Relaxed surfaces of Ge3N4 (P21/m)

Miller indices refer to the conventional cell with roughly a = 6.4 Å, b = 3.1 Å, c = 9.6 Å, beta = 108.2°. A slab's termination, or an adsorbate's site, needn't be the most stable one. Unless it was free, the lattice is the bulk crystal's, which may come from another functional.

A (001) slab (12 Ge and 16 N atoms), relaxed in r2SCAN:
28
Lattice="3.0944 0 0 0 6.3724 0 0 0 32.9498" pbc="T T F"
Ge 0.774 1.612 7.069
N 2.321 2.043 8.092
Ge 2.321 2.59 9.839
N 0.774 3.561 10.185
N 2.321 6.164 10.257
Ge 0.774 5.273 10.771
N 2.321 1.106 10.922
N 0.774 5.296 12.632
Ge 2.321 1.137 12.787
N 0.774 0.235 13.293
N 2.321 2.848 13.383
Ge 0.774 3.831 13.737
N 0.774 4.328 15.498
Ge 0.774 6.18 16.351
Ge 2.321 3.524 16.599
N 2.321 5.376 17.452
Ge 2.321 5.873 19.213
N 0.774 0.484 19.567
N 2.321 3.097 19.656
Ge 0.774 2.195 20.163
N 2.321 4.408 20.317
N 0.774 2.226 22.027
Ge 2.321 4.431 22.179
N 0.774 3.54 22.693
N 2.321 6.143 22.765
Ge 0.774 0.742 23.11
N 0.774 1.289 24.857
Ge 2.321 1.72 25.881
